Relaxed surfaces of IZn3O6 (R3)

Miller indices refer to the conventional cell with roughly a = 9.1 Å, c = 10.0 Å. A slab's termination, or an adsorbate's site, needn't be the most stable one. Unless it was free, the lattice is the bulk crystal's, which may come from another functional.

A (11-20) slab (6 I, 36 O and 18 Zn atoms), relaxed in r2SCAN with the first 20 atoms held:
60
Lattice="6.2159 0 0 -0.8212 8.4556 0 0 0 27.1397" pbc="T T F"
O 5.758 2.922 11.717
Zn 2.941 3.253 11.678
O 5.565 5.664 11.872
Zn 0.126 1.083 12.118
O 2.405 1.308 12.076
O 3.943 8.258 12.433
O 1.452 4.322 12.813
I -0.41 4.228 13.062
I 2.129 8.208 13.062
O 3.938 4.083 13.162
O 0.804 0.218 13.773
Zn 4.993 7.235 14.227
O 5.903 2.829 14.309
Zn 2.539 4.835 14.474
O -0.287 5.432 14.503
O 3.106 6.681 14.491
O 3.324 0.722 14.678
Zn 1.248 1.692 15.025
Zn 4.321 2.372 15.392
O 2.479 3.115 15.461
O 5.089 7.287 7.137
O 1.804 5.61 7.518
O 5.837 1.622 7.758
Zn 2.559 7.279 7.828
O 4.303 4.333 7.918
Zn -0.377 5.55 7.988
O 1.893 0.097 8.218
I 0.027 0.029 8.526
I 2.55 4.058 8.51
O 3.587 8.265 9.088
O 0.542 4.262 9.31
Zn 5.454 2.807 9.475
O -0.596 6.873 9.611
O 3.427 2.582 9.875
Zn 2.7 0.717 10.026
O 0.39 1.014 10.13
O 2.853 5.074 10.07
Zn 0.894 5.823 10.629
Zn 3.94 6.772 10.795
O 2.006 7.367 11
Zn 2.502 7.465 16.2
O 5.917 1.396 16.312
O 5.346 7.142 16.319
O 1.883 5.537 16.621
Zn -0.204 5.324 16.699
O 4.365 4.06 16.912
O 1.871 0.131 17.296
I 0.019 0.076 17.587
I 2.602 3.954 17.646
O 3.533 8.277 17.735
O 0.27 4.575 18.567
Zn 5.379 3.045 18.686
O 3.531 2.486 18.833
O 0.189 1.377 18.901
Zn 2.839 0.735 19.013
O -0.697 7.213 18.979
O 3.004 5.086 19.076
Zn 0.973 6.143 19.387
Zn 3.677 6.875 19.369
O 2.045 7.563 20.024

A (12-32) slab (10 I, 60 O and 30 Zn atoms), relaxed in r2SCAN with the first 34 atoms held:
100
Lattice="8.4953 0 0 -0.6009 10.9844 0 0 0 26.5406" pbc="T T F"
O 3.185 8.019 11.058
O 5.998 5.76 11.395
O 0.251 5.928 11.367
Zn 4.111 6.318 11.502
Zn 2.352 0.417 11.682
O 3.082 2.246 11.732
O 5.907 10.511 11.716
Zn 6.117 3.89 12.252
O 7.238 1.875 12.48
O 7.208 7.812 12.46
Zn 7.613 9.822 12.459
O 1.645 4.228 12.602
O 4.232 4.544 12.722
O 3.443 10.207 12.661
O 0.9 10.255 13.063
Zn 5.59 0.461 13.211
I 2.515 8.61 13.186
I 3.046 3.22 13.336
Zn 0.362 5.633 13.393
O 4.115 7.574 13.418
O 7.433 4.269 13.614
O 4.499 2.179 13.923
O 1.751 2.01 13.951
Zn -0.136 2.568 14.058
Zn 5.999 7.651 14.238
O 1.659 6.761 14.273
O 6.729 9.481 14.288
Zn 1.87 0.14 14.808
O 2.96 4.063 15.016
Zn 3.365 6.072 15.015
O 2.389 9.109 15.036
O 5.892 0.478 15.158
O 7.69 6.457 15.217
O -0.015 0.794 15.278
O 4.767 0.586 7.088
O 2.17 0.934 7.489
O 6.854 9.119 7.519
Zn 5.86 10.736 7.595
O 7.977 3.758 7.672
O 4.4 6.588 7.686
Zn 0.222 5.398 7.952
I 3.312 5.144 8.086
Zn 5.811 7.714 8.134
Zn 0.703 2.301 8.233
O 1.667 6.485 8.219
I 2.873 10.91 8.235
O 4.709 3.872 8.256
O 7.95 0.714 8.452
O 1.663 9.51 8.52
Zn -0.305 9.864 8.716
O 4.247 9.754 8.842
Zn 6.534 3.986 8.92
O 2.176 3.454 9.009
O 7.201 6.085 9.085
Zn 1.916 7.763 9.629
O 3.517 0.758 9.867
Zn 3.949 2.801 9.909
O 3.278 5.415 9.97
O 5.876 8.016 10.132
O 0.01 8.282 10.156
O 0.02 2.79 10.299
O 5.817 3.028 10.509
I 7.435 1.324 10.65
Zn 1.399 4.249 10.636
I 7.282 6.98 10.777
Zn 4.606 9.396 10.821
O 0.467 0.202 10.885
O 5.341 5.912 14.971
I 6.804 4.894 15.615
Zn 4.582 1.85 15.846
Zn 0.837 7.753 15.761
O 5.833 3.419 15.939
I 6.717 10.448 15.89
O -0.117 3.875 16.005
O -0.31 9.393 16.402
O 2.992 0.295 16.518
O 5.477 9.168 16.524
Zn 1.818 4.013 16.813
O 2.918 5.652 16.886
Zn 3.515 9.587 16.926
O 1.396 2.227 17.435
O 6.579 5.449 17.395
O 7.24 0.374 17.524
O 4.105 2.396 17.61
O 1.173 7.533 17.645
Zn 8.032 2.343 17.677
O 3.837 7.872 17.911
Zn 5.675 7.829 18.127
Zn 5.24 3.993 18.308
I 2.704 1.034 18.352
Zn -0.323 6.198 18.41
Zn 0.063 9.072 18.369
Zn 5.704 1.116 18.599
O 1.19 5.032 18.619
I 2.686 6.382 18.607
O 3.711 10.835 18.621
O 6.614 2.732 18.84
O 0.899 10.68 18.82
O 7.272 7.787 18.991
O 4.136 5.308 19.158

A (21-31) slab (8 I, 48 O and 24 Zn atoms), relaxed in r2SCAN with the first 29 atoms held:
80
Lattice="6.2159 0 0 -1.2318 13.4708 0 0 0 26.7928" pbc="T T F"
Zn 4.172 12.852 11.333
O 0.393 0.889 11.39
O 5.154 6.657 11.434
O 2.285 12.242 11.395
O 1.041 5.077 11.869
O 3.527 4.734 12.116
I 5.395 4.904 12.072
O 2.913 1.058 12.411
O 5.492 3.167 12.774
O 3.532 8.91 12.837
Zn 5.11 10.222 12.971
O 1.173 10.448 13.008
Zn 0.838 1.855 13.065
O 4.526 12.088 13.213
Zn 1.709 12.413 13.288
I 1.718 8.651 13.413
Zn 3.91 2.372 13.64
Zn 2.128 5 13.605
O 5.518 5.552 13.833
O 2.069 3.048 13.956
O 2.695 6.732 14.243
Zn 4.583 7.342 14.181
O -0.428 8.85 14.238
O 5.565 1.148 14.283
O 0.22 13.038 14.717
I 4.574 12.865 14.92
O 2.706 12.695 14.965
O 2.092 9.019 15.26
O 4.671 11.128 15.623
O 1.177 8.128 7.083
O 4.178 6.676 7.236
Zn 5.417 8.164 7.452
O 4.68 10.023 7.475
I 2.2 6.409 7.727
Zn 2.032 9.432 8.247
Zn 4.93 5.429 8.708
O 3.036 4.973 8.822
O 0.522 6.054 8.805
O 0.677 10.678 8.953
O 2.562 7.551 9.123
I 5.017 10.552 9.236
O 4.679 12.325 9.194
O 5.245 8.586 9.555
O 3.213 10.113 9.683
O 4.242 1.225 10.002
O 1.846 2.511 10.157
O 5.335 4.15 10.292
Zn 0.458 7.389 10.313
Zn 5.846 2.306 10.401
Zn 2.396 4.337 10.528
I 2.56 0.772 10.583
Zn 3.582 8.273 10.795
Zn 1.437 10.583 10.879
O -0.774 10.749 11.088
O 1.606 8.579 11.208
O 3.945 3.397 15.622
O 1.44 4.879 15.87
Zn 5.559 4.698 15.961
Zn 0.089 9.911 15.993
Zn 2.169 6.793 16.137
O 4.586 6.468 16.155
I 2.192 3.019 16.302
Zn 3.061 10.336 16.403
Zn 1.325 12.907 16.478
O 5.925 0.079 16.643
O 3.099 1.249 16.892
Zn 4.974 1.757 16.924
O 1.372 11.056 16.912
O 4.684 9.072 17.002
O 0.569 7.346 17.275
O -0.168 3.257 17.361
I 4.949 7.412 17.773
O 2.589 3.621 18.014
O 3.059 7.267 18.094
O 5.046 5.623 18.571
Zn 0.495 4.391 18.695
Zn 3.226 5.226 18.922
Zn 1.156 7.244 19.225
O -0.651 8.069 19.393
O 1.571 5.488 19.786

A (10-11) slab (4 I, 24 O and 12 Zn atoms), relaxed in r2SCAN with the first 18 atoms held:
40
Lattice="6.2159 0 0 -0.4106 6.2023 0 0 0 25.9962" pbc="T T F"
O 5.081 3.46 10.633
O 0.631 5.572 10.706
O 3.116 5.154 10.768
I 4.984 5.325 10.807
O 5.154 0.973 11.046
Zn 3.499 2.356 11.037
O 1.658 2.811 11.628
Zn 1.717 4.706 12.213
O 5.108 5.092 12.669
O 3.532 2.33 13.327
O 2.285 5.952 13.575
I 1.718 1.836 13.719
Zn 4.583 0.32 13.801
Zn 5.11 3.434 14.048
O 1.173 3.617 14.185
O 5.788 1.633 14.544
O 4.526 4.981 15.12
Zn 1.709 5.234 15.336
O 3.974 3.02 6.963
I 2.24 2.511 7.507
O 1.25 4.265 7.501
Zn 5.545 3.776 7.917
O 2.998 0.677 8.085
Zn 4.843 0.94 8.193
O 0.138 2.006 8.439
O 4.973 5.389 8.872
Zn 1.96 5.259 9.1
O 2.569 2.986 9.239
Zn 0.424 2.204 10.38
O 2.121 1.355 15.479
Zn 0.124 1.624 16.599
O 4.748 3.033 16.71
O 0.276 5.269 16.678
I 4.614 4.91 17.015
O 2.741 4.726 17.084
O 4.744 0.562 17.169
Zn 3.176 1.938 17.165
O 1.445 2.25 17.891
Zn 0.922 4.027 18.115
O 5.2 4.615 18.732
